Relaxed structures: F-43m ZnS(110) on Fm-3m CaF2(110)

1 cell of ZnS(110) on 1 of CaF2(110), with [1-10] along [1-10]; the film is strained by +1.1% and +1.1% in the plane and −0.7% along its normal. The learned potential PET-MAD placed the film on the substrate, for up to three pairs of terminations. DFT then relaxed up to 6 Å on each side of the interface, with the rest of the substrate held and the rest of the film rigid, and the same atoms of each slab alone.

The slab of Fm-3m CaF2(110) alone (10 Ca and 20 F atoms), relaxed in r2SCAN+rVV10:
30
Lattice="3.8374 0 0 0 5.4269 0 0 0 30.72" pbc="T T F"
F 0.003 1.426 6.708
F 0.003 4 6.715
Ca 1.921 2.713 6.895
Ca 0.001 0 8.566
F 1.921 1.349 8.67
F 1.921 4.078 8.671
F 0.001 1.355 10.553
Ca 1.919 2.713 10.589
F 0.001 4.071 10.554
Ca 0 0 12.483
F 1.919 1.357 12.483
F 1.919 4.07 12.483
F 0 1.357 14.402
Ca 1.919 2.713 14.402
F 0 4.07 14.402
Ca 0 0 16.32
F 1.919 1.357 16.32
F 1.919 4.07 16.32
F 0 1.357 18.239
Ca 1.919 2.713 18.239
F 0 4.07 18.239
Ca 0 0 20.129
F 1.918 1.359 20.163
F 1.919 4.067 20.163
F 3.837 1.363 22.045
F 0 4.062 22.045
Ca 1.918 2.712 22.146
Ca 3.836 5.425 23.828
F 1.918 1.29 23.992
F 1.918 4.131 23.993
